Relaxed surfaces of MgMo3Co4Ge4 (I-42m)

Miller indices refer to the conventional cell with roughly a = 5.6 Å, c = 11.2 Å. A slab's termination, or an adsorbate's site, needn't be the most stable one. Unless it was free, the lattice is the bulk crystal's, which may come from another functional.

A (112) slab (16 Co, 16 Ge, 4 Mg and 12 Mo atoms), relaxed in r2SCAN+rVV10 with the first 24 atoms held:
48
Lattice="6.8465 0 0 0 7.9014 0 0 0 25.9209" pbc="T T F"
Ge 6.783 3.951 10.517
Ge 0.071 0 10.612
Ge 3.427 1.975 10.564
Ge 3.427 5.926 10.564
Co 4.689 0 11.318
Co 1.09 2.088 11.332
Co 1.09 5.813 11.332
Co 4.559 3.951 11.502
Mg 2.287 0 12.178
Mo 5.71 1.975 12.178
Mo 2.287 3.951 12.178
Mo 5.71 5.926 12.178
Ge 4.503 0 13.743
Ge 1.147 1.975 13.791
Ge 4.638 3.951 13.839
Ge 1.147 5.926 13.791
Co 2.409 3.951 14.545
Co 5.657 1.862 14.559
Co 5.657 6.039 14.559
Co 2.279 0 14.729
Mo 0.007 0 15.404
Mo 3.431 1.975 15.404
Mg 0.007 3.951 15.404
Mo 3.431 5.926 15.404
Ge 2.23 0 7.478
Ge 2.359 3.951 7.537
Ge 5.688 2.006 7.569
Ge 5.688 5.895 7.569
Co 3.369 1.879 8.136
Co 0.099 3.951 8.129
Co 3.369 6.022 8.136
Co 6.846 0 8.246
Mo 4.561 0 8.917
Mo 1.144 1.982 8.914
Mo 1.144 5.92 8.914
Mg 4.547 3.951 8.989
Ge 2.204 3.951 16.972
Ge 2.413 0 17.109
Ge 5.703 1.95 17.058
Ge 5.703 5.952 17.058
Co 0.175 0 17.763
Co 3.367 2.121 17.775
Co 3.367 5.78 17.775
Co 6.834 3.951 17.969
Mo 1.154 1.984 18.539
Mo 4.547 3.951 18.547
Mo 1.154 5.917 18.539
Mg 4.623 0 18.814

A (101) slab (24 Co, 24 Ge, 6 Mg and 18 Mo atoms), relaxed in r2SCAN+rVV10:
72
Lattice="5.5871 0 0 0 12.5013 0 0 0 29.5743" pbc="T T F"
Ge 3.242 0.205 7.567
Mg 1.552 6.622 7.756
Co 1.289 4.172 8.063
Co 4.183 10.684 8.078
Ge 2.833 8.815 8.382
Ge 5.518 2.31 8.461
Mo 2.765 2.478 8.627
Mo 0.013 8.851 8.641
Co 4.313 6.944 9.178
Co 1.517 0.673 9.3
Ge 2.856 5.031 9.707
Mo 0.028 4.965 9.78
Mo 2.836 11.246 9.82
Ge 0.066 11.335 9.77
Co 4.274 3.095 10.337
Co 1.495 9.339 10.308
Mo 2.828 7.505 10.977
Ge 0.014 7.556 11.044
Mo 0.013 1.253 11.056
Ge 2.812 1.328 11.12
Co 1.345 5.734 11.587
Co 4.139 11.985 11.643
Ge 0.018 3.756 12.294
Mg 2.806 3.774 12.287
Mg 0.026 10.007 12.275
Ge 2.826 9.991 12.3
Co 4.147 8.024 12.931
Co 1.344 1.791 12.978
Ge 2.818 6.191 13.484
Mo 0.027 6.253 13.528
Ge 0.027 12.435 13.511
Mo 2.814 0.005 13.553
Co 4.292 4.415 14.27
Co 1.501 10.647 14.258
Mo 0.029 2.514 14.801
Ge 2.821 2.512 14.801
Ge 0.028 8.749 14.773
Mo 2.822 8.747 14.773
Co 4.294 0.614 15.316
Co 1.498 6.846 15.304
Mo 2.821 5.008 16.047
Mo 0.02 11.256 16.021
Ge 0.025 5.069 16.091
Ge 2.821 11.327 16.063
Co 1.353 3.237 16.643
Co 4.137 9.469 16.596
Ge 0.032 1.27 17.274
Mg 2.82 1.254 17.299
Mg 0.012 7.487 17.287
Ge 2.812 7.505 17.28
Co 1.346 11.778 17.931
Co 4.139 5.526 17.987
Ge 2.807 3.705 18.53
Ge 0.018 9.933 18.454
Mo 2.806 10.008 18.518
Mo 0.034 3.756 18.597
Co 1.48 8.165 19.238
Co 4.289 1.922 19.266
Mo 0.043 0.015 19.754
Mo 2.822 6.296 19.794
Ge 2.86 12.427 19.804
Ge 0.062 6.23 19.867
Co 4.31 10.588 20.274
Co 1.52 4.317 20.397
Mo 2.807 2.41 20.933
Mo 5.559 8.783 20.947
Ge 2.724 8.951 21.113
Ge 0.04 2.446 21.193
Co 1.39 0.577 21.497
Co 4.083 7.089 21.511
Mg 4.345 4.639 21.819
Ge 0.449 11.056 22.008

A (110) slab (12 Co, 12 Ge, 3 Mg and 9 Mo atoms), relaxed in r2SCAN+rVV10 with the first 12 atoms held:
36
Lattice="6.8465 0 0 -2.2871 6.4532 0 0 0 24.5696" pbc="T T F"
Co 3.477 2.381 11.241
Mo 3.423 0 11.354
Ge 1.14 1.613 11.354
Mo -1.144 3.227 11.354
Ge 3.42 4.84 11.354
Co -1.09 5.607 11.466
Mo 0 0 13.329
Ge 4.495 1.661 13.329
Co -0.122 2.367 13.329
Mg 2.28 3.227 13.329
Ge 0.064 4.792 13.329
Co 2.288 5.778 13.329
Ge 1.156 1.608 7.311
Ge 3.43 4.827 7.311
Co -0.989 5.536 7.356
Co 3.478 2.38 7.531
Mo -1.074 3.182 7.47
Mo 1.202 6.402 7.47
Mg 6.844 0.001 9.325
Mo 2.282 3.225 9.343
Ge 4.615 1.576 9.365
Co -0.006 2.558 9.375
Ge -0.069 4.886 9.39
Co 2.147 5.605 9.375
Co -1.078 5.599 15.24
Mo 3.438 0.031 15.321
Ge 1.122 1.578 15.299
Mo 5.679 3.203 15.321
Ge 3.447 4.868 15.299
Co 3.44 2.407 15.423
Co 0.025 2.506 17.155
Mo 2.355 3.174 17.226
Ge 0.101 4.766 17.199
Co 2.205 5.592 17.155
Ge 4.614 1.577 17.356
Mg -2.212 6.4 17.442

A (001) slab (8 Co, 8 Ge, 2 Mg and 6 Mo atoms), relaxed in r2SCAN+rVV10 with the first 12 atoms held:
24
Lattice="5.5871 0 0 0 5.5871 0 0 0 24.2976" pbc="T T F"
Ge 0 0 10.003
Mo 2.794 0 10.086
Mo 0 2.794 10.086
Ge 2.794 2.794 10.169
Co 4.27 1.317 11.416
Co 1.317 4.27 11.416
Mo 0 0 12.882
Ge 2.794 0 12.882
Ge 0 2.794 12.882
Mg 2.794 2.794 12.882
Co 1.317 1.317 14.347
Co 4.27 4.27 14.347
Mg 0 0 7.16
Ge 2.794 0 7.283
Ge 0 2.794 7.283
Mo 2.794 2.794 7.346
Co 1.47 1.47 8.747
Co 4.117 4.117 8.747
Mo 2.794 0 15.633
Mo 0 2.794 15.633
Ge 2.794 2.794 15.663
Ge 0 0 15.84
Co 4.148 1.439 16.934
Co 1.439 4.148 16.934

A (102) slab (24 Co, 24 Ge, 6 Mg and 18 Mo atoms), relaxed in r2SCAN+rVV10:
72
Lattice="5.5871 0 0 0 15.8092 0 0 0 24.6695" pbc="T T F"
Mg 3 1.917 7.214
Ge 5.52 13.765 7.228
Ge 5.527 6.022 7.263
Ge 5.563 9.895 7.311
Co 1.575 7.949 7.375
Co 1.312 4.071 7.477
Mo 2.828 5.976 7.461
Mo 2.839 9.916 7.476
Co 1.429 11.863 7.547
Mo 2.803 13.801 7.469
Co 1.34 15.668 7.509
Ge 0.279 1.963 7.559
Ge 2.799 3.859 9.277
Mo 5.573 3.981 9.339
Mg 5.56 7.905 9.308
Mo 5.547 11.871 9.345
Co 4.216 13.826 9.261
Ge 2.796 0.024 9.376
Co 4.28 1.966 9.447
Co 4.061 5.849 9.355
Ge 2.766 7.927 9.393
Co 4.064 9.993 9.373
Ge 2.744 11.92 9.448
Mo 5.578 15.774 9.36
Co 1.477 3.97 11.224
Co 1.308 0.109 11.345
Mo 2.785 1.982 11.343
Mo 2.778 5.925 11.341
Ge 5.567 5.938 11.327
Ge 5.559 9.836 11.289
Ge 5.578 2.041 11.391
Co 1.444 7.905 11.437
Mo 2.766 9.894 11.37
Co 1.302 11.759 11.37
Mg 2.781 13.844 11.371
Ge 5.575 13.833 11.351
Co 4.238 9.898 13.232
Mo 5.578 0.012 13.327
Co 4.101 1.884 13.325
Ge 2.782 3.97 13.319
Mg 5.575 3.959 13.298
Co 4.096 6.044 13.3
Mo 5.559 7.909 13.3
Ge 2.773 11.865 13.343
Mo 5.572 11.878 13.328
Ge 2.785 15.762 13.278
Ge 2.765 7.967 13.381
Co 4.271 13.833 13.445
Co 1.487 0.028 15.223
Ge 5.538 5.883 15.221
Ge 0.002 1.97 15.294
Mo 2.785 2.028 15.31
Mo 2.753 5.932 15.324
Co 1.271 7.81 15.297
Ge 5.56 9.876 15.276
Co 1.268 11.954 15.315
Mo 2.779 13.822 15.33
Co 1.422 3.976 15.409
Mg 2.766 9.898 15.362
Ge 0.005 13.944 15.392
Ge 3.073 0.031 17.111
Co 4.223 5.939 17.122
Co 4.133 2.134 17.16
Mo 0.01 4.002 17.201
Mo 0.045 7.887 17.193
Mo 0.035 11.827 17.208
Co 4.106 13.732 17.193
Co 4.368 9.854 17.294
Ge 2.726 4.038 17.442
Ge 2.769 7.907 17.359
Ge 2.733 11.781 17.407
Mg 0.207 0.077 17.456

A (111) slab (24 Co, 24 Ge, 6 Mg and 18 Mo atoms), relaxed in r2SCAN+rVV10 with the first 28 atoms held:
72
Lattice="7.9014 0 0 -3.9507 11.8606 0 0 0 25.7553" pbc="T T F"
Mo 0 5.272 11.015
Mg 3.951 5.272 11.015
Ge -1.975 11.203 11.015
Ge 1.975 11.203 11.015
Co 3.951 0.762 11.397
Co 0 0.686 11.61
Mo 1.975 1.978 11.946
Mo 5.926 1.978 11.946
Ge 3.951 7.83 11.919
Ge 0 7.987 11.974
Co -2.088 9.163 12.389
Co 2.088 9.163 12.389
Ge 1.975 4.614 12.878
Ge 5.926 4.614 12.878
Mg 0 10.545 12.878
Mo 3.951 10.545 12.878
Co 0 6.034 13.259
Co 3.951 5.959 13.472
Ge 3.951 1.242 13.781
Ge 0 1.398 13.836
Mo -1.975 7.251 13.809
Mo 1.975 7.251 13.809
Co 2.088 2.574 14.252
Co 5.813 2.574 14.252
Mg 0 3.956 14.74
Mo 3.951 3.956 14.74
Ge -1.975 9.887 14.74
Ge 1.975 9.887 14.74
Ge 1.969 0.863 7.526
Ge 5.933 0.863 7.526
Co 0 2.208 7.797
Co 3.951 2.135 7.93
Mo 1.968 3.439 8.341
Mo 5.934 3.439 8.341
Ge 0 9.259 8.387
Ge 3.951 9.408 8.413
Co -1.877 10.542 8.698
Co 1.877 10.542 8.698
Mo 3.951 0.049 9.095
Ge 1.99 5.966 9.126
Ge 5.911 5.966 9.126
Mg 0 0.047 9.164
Co 3.951 7.357 9.54
Co 0 7.254 9.688
Mo -1.981 8.547 10.03
Mo 1.981 8.547 10.03
Ge 0 2.575 10.088
Ge 3.951 2.721 10.131
Co 1.864 3.882 10.549
Co 6.038 3.882 10.549
Co 3.951 11.28 15.179
Co 0 11.188 15.326
Ge 0 6.539 15.649
Mo 2.009 0.644 15.672
Mo 5.892 0.644 15.672
Ge 3.951 6.755 15.707
Co -1.836 7.856 16.108
Co 1.836 7.856 16.108
Ge 2.015 3.348 16.604
Ge 5.887 3.348 16.604
Mo 0 9.264 16.577
Mg 3.951 9.233 16.846
Co 3.951 4.802 16.949
Co 0 4.67 17.206
Mo -1.961 5.958 17.439
Mo 1.961 5.958 17.439
Ge 0 0.138 17.482
Ge 3.951 0.108 17.603
Co 1.876 1.367 17.845
Co 6.025 1.367 17.845
Mo 0 2.695 18.368
Mg 3.951 2.781 18.579

A (103) slab (32 Co, 32 Ge, 8 Mg and 24 Mo atoms), relaxed in r2SCAN+rVV10:
96
Lattice="5.5871 0 0 0 20.1497 0 0 0 26.9837" pbc="T T F"
Ge 2.619 3.303 7.223
Mo 5.586 3.019 7.5
Co 1.29 15.075 7.837
Co 4.274 4.913 7.878
Ge 2.756 6.877 7.903
Ge 5.463 17.035 7.888
Mo 0.025 6.869 8.151
Mo 2.754 16.99 8.175
Mg 2.956 0.817 8.536
Co 4.156 8.714 8.537
Co 1.319 18.826 8.531
Mg 0.233 10.887 8.609
Ge 0.127 0.729 8.884
Ge 3.107 10.777 8.997
Co 4.151 12.904 9.249
Co 1.3 2.834 9.29
Ge 2.756 14.721 9.615
Mo 5.548 14.784 9.63
Mo 2.781 4.656 9.673
Ge 5.566 4.687 9.769
Co 1.446 6.584 9.923
Co 4.195 16.707 9.899
Ge 0.026 8.54 10.387
Mo 2.807 8.476 10.369
Mo 5.561 18.593 10.366
Ge 2.776 18.66 10.381
Co 4.259 0.375 10.846
Co 1.499 10.428 10.827
Ge 0.018 12.331 11.029
Ge 2.79 2.26 11.094
Mo 2.788 12.415 11.118
Mo 5.574 2.327 11.222
Co 1.303 14.237 11.517
Co 4.108 4.154 11.591
Mg 2.755 16.282 11.921
Ge 5.565 16.297 11.942
Mg 0.002 6.211 11.998
Ge 2.795 6.201 11.985
Co 1.3 18.337 12.342
Co 4.119 8.24 12.354
Mo 2.773 0.003 12.714
Mo 0.003 10.077 12.693
Ge 5.558 0.048 12.784
Ge 2.793 10.119 12.753
Co 1.457 1.967 13.021
Co 4.277 12.05 12.954
Ge 2.79 13.955 13.449
Mo 2.782 3.881 13.529
Ge 5.583 3.886 13.534
Mo 5.576 13.96 13.455
Co 1.483 5.791 14.029
Co 4.251 15.874 13.962
Ge 0 7.722 14.23
Ge 2.764 17.793 14.2
Mo 2.796 7.764 14.291
Mo 5.566 17.837 14.27
Co 1.325 9.6 14.629
Co 4.093 19.654 14.641
Ge 2.771 1.544 15.041
Ge 0.001 11.64 14.999
Mg 2.795 11.63 14.986
Mg 5.549 1.559 15.063
Co 1.314 13.687 15.392
Co 4.097 3.604 15.467
Mo 2.781 15.514 15.761
Mo 5.581 5.426 15.866
Ge 5.583 15.581 15.89
Ge 2.811 5.509 15.955
Co 1.465 17.466 16.137
Co 4.293 7.413 16.157
Ge 2.819 9.301 16.596
Mo 0.013 9.365 16.614
Ge 5.57 19.33 16.602
Mo 2.768 19.397 16.617
Co 1.402 1.134 17.085
Co 4.239 11.257 17.06
Ge 2.772 13.154 17.214
Mo 5.574 13.185 17.31
Mo 2.754 3.057 17.353
Ge 5.55 3.12 17.369
Co 1.357 4.937 17.734
Co 4.093 15.007 17.693
Ge 0.314 7.064 17.987
Ge 2.921 17.112 18.1
Mg 3.027 6.954 18.374
Co 1.362 9.127 18.447
Mg 0.163 17.024 18.447
Co 4.113 19.165 18.453
Mo 5.548 0.851 18.808
Mo 2.819 10.972 18.832
Ge 2.67 0.805 19.095
Co 4.083 2.766 19.147
Ge 5.549 10.964 19.08
Co 1.481 12.928 19.106
Mo 2.792 14.822 19.483
Ge 5.412 14.537 19.76

A (213) slab (20 Co, 20 Ge, 5 Mg and 15 Mo atoms), relaxed in r2SCAN+rVV10 with the first 22 atoms held:
60
Lattice="6.8465 0 0 2.2797 12.2835 0 0 0 25.0038" pbc="T T F"
Co 3.37 8.796 10.641
Ge 3.427 0.635 10.968
Mo 4.567 6.776 10.968
Co 6.969 10.814 11.177
Ge 6.783 2.553 11.441
Mo 7.99 8.682 11.487
Co 1.09 0.542 11.739
Ge 3.427 4.447 12.006
Mg 4.567 10.588 12.006
Co 4.559 2.294 12.392
Mo 5.71 0.211 12.525
Ge 6.918 6.34 12.571
Co 1.09 4.136 12.717
Mo 2.287 2.117 13.044
Ge 3.427 8.259 13.044
Co 4.689 6.155 13.252
Ge 6.783 10.177 13.517
Mo 5.71 4.023 13.563
Co 7.936 8.166 13.814
Mg 2.287 5.929 14.082
Ge 3.427 12.071 14.082
Co 4.559 9.918 14.468
Ge 4.383 11.836 7.394
Co 5.541 9.874 7.64
Mg 7.629 8.589 7.863
Ge 5.637 1.392 8.096
Co 2.166 11.489 8.244
Mo 3.425 9.541 8.484
Co 3.321 1.139 8.591
Ge 2.343 3.311 8.575
Mo 6.741 11.378 8.883
Co 6.94 3.145 9.144
Ge 5.698 5.177 9.121
Mo 1.094 1.027 9.349
Ge 2.305 7.144 9.364
Co 3.392 5.159 9.709
Ge 5.719 9.036 9.916
Mg 4.539 2.93 9.956
Co 6.875 6.968 10.26
Mo 1.16 4.877 10.401
Ge 2.332 11.01 10.504
Mo 5.726 7.855 14.582
Ge 4.677 1.674 14.687
Co 7.908 11.759 14.825
Ge 1.131 3.557 15.138
Mo 2.302 9.724 15.098
Co 2.44 1.506 15.336
Ge 4.488 5.505 15.574
Mo 5.691 11.64 15.625
Co 5.644 3.531 15.885
Ge 7.942 7.416 16.216
Mg 6.929 1.236 16.368
Co 2.27 5.235 16.542
Mo 3.43 3.198 16.6
Co 5.643 7.071 16.79
Ge 4.67 9.297 16.785
Mo 6.835 5.09 17.094
Ge 7.657 10.791 17.085
Co 2.356 9.085 17.268
Mo 3.449 6.985 17.561

A (114) slab (20 Co, 20 Ge, 5 Mg and 15 Mo atoms), relaxed in r2SCAN+rVV10 with the first 18 atoms held:
60
Lattice="7.9014 0 0 3.9507 9.6798 0 0 0 25.9908" pbc="T T F"
Co 1.862 2.383 11.799
Co 6.039 2.383 11.799
Mo 1.975 0.003 11.854
Mo 5.926 0.003 11.854
Ge 5.926 4.843 11.854
Ge 9.877 4.843 11.854
Ge 7.901 8.022 12.928
Mg 3.951 3.23 12.995
Mo 7.901 3.23 12.995
Co 3.951 5.781 12.986
Co 7.901 5.597 13.116
Ge 3.951 8.118 13.063
Ge 1.975 1.618 14.136
Ge 5.926 1.618 14.136
Mo 5.926 6.458 14.136
Mo 9.877 6.458 14.136
Co 6.039 8.838 14.081
Co 9.764 8.838 14.081
Ge 6.052 1.219 7.722
Mg 1.184 0.426 8.299
Co 7.797 2.501 8.495
Ge 3.914 4.665 8.542
Co 3.886 2.194 8.577
Ge 7.88 4.821 8.645
Mo 8.001 9.552 8.574
Mo 1.938 3.202 9.539
Mo 5.875 3.19 9.537
Co 5.8 5.554 9.534
Co 9.97 5.594 9.535
Ge 5.963 7.95 9.585
Ge 9.922 8.042 9.594
Ge 7.886 1.525 10.634
Mo 3.947 6.458 10.674
Mg 7.909 6.459 10.715
Co 7.906 9.013 10.731
Ge 3.937 1.668 10.817
Co 3.986 8.818 10.786
Ge 3.947 4.798 15.205
Mo 3.95 0.016 15.263
Mg 7.899 0.014 15.303
Co 7.909 2.56 15.274
Co 3.954 2.382 15.394
Ge 7.897 4.922 15.391
Mo 1.978 3.237 16.403
Mo 5.933 3.239 16.393
Co 5.793 5.636 16.394
Co 9.996 5.606 16.373
Ge 9.83 8.041 16.427
Ge 5.951 8.052 16.427
Mo 3.949 6.455 17.501
Co 7.896 9.046 17.526
Ge 7.879 1.606 17.559
Ge 3.953 1.709 17.679
Co 3.943 8.795 17.705
Mg 7.933 6.423 17.808
Mo 1.97 0.032 18.526
Co 5.959 2.421 18.538
Co 1.915 2.4 18.556
Ge 5.348 4.659 18.644
Mo 9.884 9.659 18.56
